Relaxed structures: Pm-3m ScF3(110) on Fd-3m ZnAl2S4(110)

3 cells of ScF3(110) on 1 of ZnAl2S4(110), with [1-11] along [1-10]; the film is strained by +1.1% and +1.1% in the plane and −0.9% along its normal. The learned potential PET-MAD placed the film on the substrate, for up to three pairs of terminations. DFT then relaxed up to 6 Å on each side of the interface, with the rest of the substrate held and the rest of the film rigid, and the same atoms of each slab alone.

The interface (24 Al, 63 F, 48 S, 21 Sc and 12 Zn atoms), relaxed in r2SCAN+rVV10:
168
Lattice="7.0583 0 0 0 9.9819 0 0 0 56" pbc="T T F"
S 7.057 0.901 7.17
S 7.054 6.536 7.652
Al 7.054 8.889 7.958
Zn 7.057 2.343 8.982
S 1.841 3.848 9.158
S 5.213 3.845 9.158
S 1.697 8.528 9.44
S 5.356 8.527 9.438
Al 1.514 6.059 9.457
Al 5.539 6.056 9.456
Zn 3.528 9.706 9.817
Al 3.527 3.751 10.781
S 3.527 6.124 10.793
S 0 1.146 11.165
S 3.529 1.405 11.202
S 7.056 6.344 11.167
Al 0 8.763 11.203
Al 1.746 1.295 12.835
Al 5.314 1.297 12.835
S 1.934 3.66 12.795
S 5.12 3.66 12.794
Zn 3.529 7.4 12.782
S 1.674 8.834 12.875
S 5.381 8.836 12.875
Zn 7.057 4.832 12.966
S 0 1.156 14.467
S 3.529 1.339 14.467
Al 3.529 3.743 14.597
Al 0 8.734 14.597
S 3.529 6.147 14.727
S 0 6.33 14.727
Zn 3.529 0 16.361
Zn 0 2.495 16.361
S 1.894 3.835 16.361
S 5.164 3.835 16.361
Al 1.765 6.239 16.361
Al 5.294 6.239 16.361
S 1.635 8.642 16.361
S 5.423 8.642 16.361
S 3.529 6.147 17.996
S 0 6.33 17.996
Al 3.529 3.743 18.126
Al 0 8.734 18.126
S 0 1.156 18.256
S 3.529 1.339 18.256
Al 1.765 1.248 19.89
Al 5.294 1.248 19.89
S 1.894 3.651 19.89
S 5.164 3.651 19.89
Zn 0 4.991 19.89
Zn 3.529 7.486 19.89
S 1.635 8.826 19.89
S 5.423 8.826 19.89
S 0 1.156 21.525
S 3.529 1.339 21.525
Al 3.529 3.743 21.655
Al 0 8.734 21.655
S 3.529 6.147 21.785
S 0 6.33 21.785
S 1.866 3.837 23.371
S 5.172 3.819 23.405
Al 1.761 6.25 23.425
Al 5.287 6.257 23.426
S 5.454 8.651 23.446
Zn 3.53 9.895 23.356
Zn 0 2.453 23.463
S 1.603 8.641 23.468
S 3.527 6.142 25.05
Al 3.498 3.703 25.089
S 7.048 6.326 25.07
S 3.377 1.298 25.213
Al 0.012 8.728 25.344
S 7.044 1.192 25.449
Al 5.059 1.089 26.729
Zn 7.002 4.796 26.742
S 1.888 3.616 26.828
Zn 3.589 7.659 26.836
S 5.087 3.558 26.906
S 5.503 8.862 27.025
Al 1.775 1.141 27.108
S 1.623 8.786 27.121
Al 3.457 4.389 28.398
S 3.631 1.044 28.596
F 0.669 1.073 28.612
F 6.883 5.574 28.564
S 3.631 6.526 28.865
F 2.199 3.764 29.517
F 4.609 3.978 29.814
F 6.968 7.844 30.037
Sc 1.089 9.502 30.022
Sc 5.848 6.169 30.093
Sc 3.269 2.46 30.601
F 1.94 1.092 31.075
F 2.311 8.51 31.312
F 6.753 0.076 31.373
F 6.947 5.094 31.439
F 4.875 2.007 31.583
F 4.786 6.886 31.683
F 2.649 3.754 31.954
F 0.043 2.66 32.943
F 2.149 6.175 32.944
Sc 3.432 7.734 32.904
F 4.538 9.448 32.944
Sc 5.859 1.027 32.969
Sc 1.079 4.423 32.965
F 6.974 0.227 34.362
F 4.621 1.891 34.362
F 2.268 3.554 34.362
F 6.974 5.218 34.362
F 4.621 6.882 34.362
F 2.268 8.545 34.362
F 2.268 1.059 35.775
Sc 3.445 2.723 35.775
F 4.621 4.386 35.775
Sc 5.798 6.05 35.775
F 6.974 7.713 35.775
Sc 1.092 9.377 35.775
F 6.974 0.227 37.188
F 4.621 1.891 37.188
F 2.268 3.554 37.188
F 6.974 5.218 37.188
F 4.621 6.882 37.188
F 2.268 8.545 37.188
Sc 5.798 1.059 38.6
F 6.974 2.723 38.6
Sc 1.092 4.386 38.6
F 2.268 6.05 38.6
Sc 3.445 7.713 38.6
F 4.621 9.377 38.6
F 6.974 0.227 40.013
F 4.621 1.891 40.013
F 2.268 3.554 40.013
F 6.974 5.218 40.013
F 4.621 6.882 40.013
F 2.268 8.545 40.013
F 2.268 1.059 41.426
Sc 3.445 2.723 41.426
F 4.621 4.386 41.426
Sc 5.798 6.05 41.426
F 6.974 7.713 41.426
Sc 1.092 9.377 41.426
F 6.974 0.227 42.839
F 4.621 1.891 42.839
F 2.268 3.554 42.839
F 6.974 5.218 42.839
F 4.621 6.882 42.839
F 2.268 8.545 42.839
Sc 5.798 1.06 44.237
F 6.968 2.727 44.2
Sc 1.092 4.387 44.237
F 2.263 6.054 44.2
Sc 3.445 7.714 44.237
F 4.616 9.382 44.2
F 6.88 0.294 45.729
F 4.725 1.824 45.739
F 2.174 3.621 45.729
F 0.019 5.151 45.739
F 4.527 6.948 45.729
F 2.372 8.478 45.739
F 2.259 1.072 46.817
F 4.612 4.399 46.817
F 6.965 7.726 46.817
Sc 3.451 2.725 46.968
Sc 5.804 6.053 46.968
Sc 1.098 9.38 46.968
F 3.471 2.712 48.791
F 5.824 6.04 48.791
F 1.118 9.367 48.791

The strained slab of Pm-3m ScF3(110) alone (63 F and 21 Sc atoms), relaxed in r2SCAN+rVV10:
84
Lattice="7.0583 0 0 0 9.9819 0 0 0 33.6" pbc="T T F"
F 3.403 2.709 6.603
F 5.762 6.034 6.602
F 1.059 9.367 6.603
Sc 3.403 2.712 8.418
Sc 5.757 6.039 8.417
Sc 1.052 9.367 8.418
F 2.226 1.049 8.608
F 4.576 4.378 8.602
F 6.931 7.704 8.6
F 6.834 0.282 9.666
F 4.679 1.813 9.665
F 2.128 3.611 9.666
F 7.027 5.138 9.667
F 4.484 6.94 9.667
F 2.323 8.464 9.666
Sc 5.755 1.046 11.163
F 6.932 2.71 11.204
Sc 1.05 4.374 11.164
F 2.226 6.037 11.204
Sc 3.403 7.701 11.163
F 4.577 9.366 11.204
F 6.931 0.213 12.563
F 4.578 1.877 12.563
F 2.225 3.541 12.563
F 6.931 5.204 12.563
F 4.578 6.868 12.563
F 2.225 8.532 12.563
F 2.225 1.045 13.975
Sc 3.402 2.709 13.975
F 4.578 4.372 13.975
Sc 5.755 6.036 13.975
F 6.931 7.7 13.975
Sc 1.049 9.364 13.975
F 6.931 0.213 15.389
F 4.578 1.877 15.389
F 2.225 3.541 15.389
F 6.931 5.204 15.389
F 4.578 6.868 15.389
F 2.225 8.532 15.389
Sc 5.755 1.045 16.801
F 6.931 2.709 16.801
Sc 1.049 4.372 16.801
F 2.225 6.036 16.801
Sc 3.402 7.7 16.801
F 4.578 9.364 16.801
F 6.931 0.213 18.214
F 4.578 1.877 18.214
F 2.225 3.541 18.214
F 6.931 5.204 18.214
F 4.578 6.868 18.214
F 2.225 8.532 18.214
F 2.225 1.045 19.627
Sc 3.402 2.709 19.627
F 4.578 4.372 19.627
Sc 5.755 6.036 19.627
F 6.931 7.7 19.627
Sc 1.049 9.364 19.627
F 6.931 0.213 21.04
F 4.578 1.877 21.04
F 2.225 3.541 21.04
F 6.931 5.204 21.04
F 4.578 6.868 21.04
F 2.225 8.532 21.04
Sc 5.755 1.046 22.438
F 6.926 2.713 22.401
Sc 1.049 4.373 22.438
F 2.22 6.041 22.401
Sc 3.402 7.7 22.438
F 4.573 9.368 22.401
F 6.837 0.28 23.93
F 4.682 1.81 23.94
F 2.132 3.607 23.93
F 7.034 5.137 23.94
F 4.484 6.934 23.93
F 2.329 8.464 23.94
F 2.216 1.058 25.018
F 4.569 4.385 25.018
F 6.922 7.713 25.018
Sc 3.408 2.712 25.168
Sc 5.761 6.039 25.168
Sc 1.056 9.366 25.168
F 3.428 2.699 26.991
F 5.781 6.026 26.991
F 1.075 9.353 26.991
